Relaxed structures: Pm-3m NiAl(110) on Im-3m Fe(110)

1 cell of NiAl(110) on 2 of Fe(110), with [001] along [001]; the film is strained by −0.1% and −0.1% in the plane and +0.2% along its normal. The learned potential PET-MAD placed the film on the substrate, for up to three pairs of terminations. DFT then relaxed up to 6 Å on each side of the interface, with the rest of the substrate held and the rest of the film rigid, and the same atoms of each slab alone.

The interface (6 Al, 12 Fe and 6 Ni atoms), relaxed in r2SCAN+rVV10:
24
Lattice="1.6483 2.3311 0 -3.2966 2.3311 0 0 0 35.84" pbc="T T F"
Fe -1.648 1.166 6.766
Fe 0.824 1.165 6.766
Fe 0 0 8.784
Fe -0.824 2.331 8.784
Fe -1.648 1.166 10.803
Fe 0.824 1.166 10.803
Fe 0 0 12.82
Fe -0.824 2.331 12.826
Fe -1.648 1.166 14.845
Fe 0.824 1.166 14.844
Fe -0.825 2.331 16.831
Fe 0 0 16.883
Ni 0.823 1.166 18.944
Al -0.001 3.497 18.906
Ni -0.826 2.331 20.927
Al 1.647 2.331 20.951
Ni 0.823 1.164 22.97
Al -0.001 3.495 22.965
Ni -0.826 2.33 25
Al 1.646 2.33 24.991
Ni 0.821 1.165 26.97
Al -0.003 3.497 27.024
Ni -0.826 2.331 28.948
Al -0.002 0.002 29.087

The strained slab of Pm-3m NiAl(110) alone (6 Al and 6 Ni atoms), relaxed in r2SCAN+rVV10:
12
Lattice="1.6483 2.3311 0 -3.2966 2.3311 0 0 0 24" pbc="T T F"
Al -0.005 3.498 6.866
Ni 0.82 1.167 7.06
Ni -0.829 2.332 8.984
Al 1.644 2.332 8.963
Ni 0.82 1.165 10.97
Al -0.004 3.497 10.988
Ni -0.828 2.331 13.012
Al 1.644 2.331 13.003
Ni 0.819 1.166 14.982
Al -0.005 3.497 15.036
Ni -0.828 2.332 16.96
Al 1.644 2.333 17.099
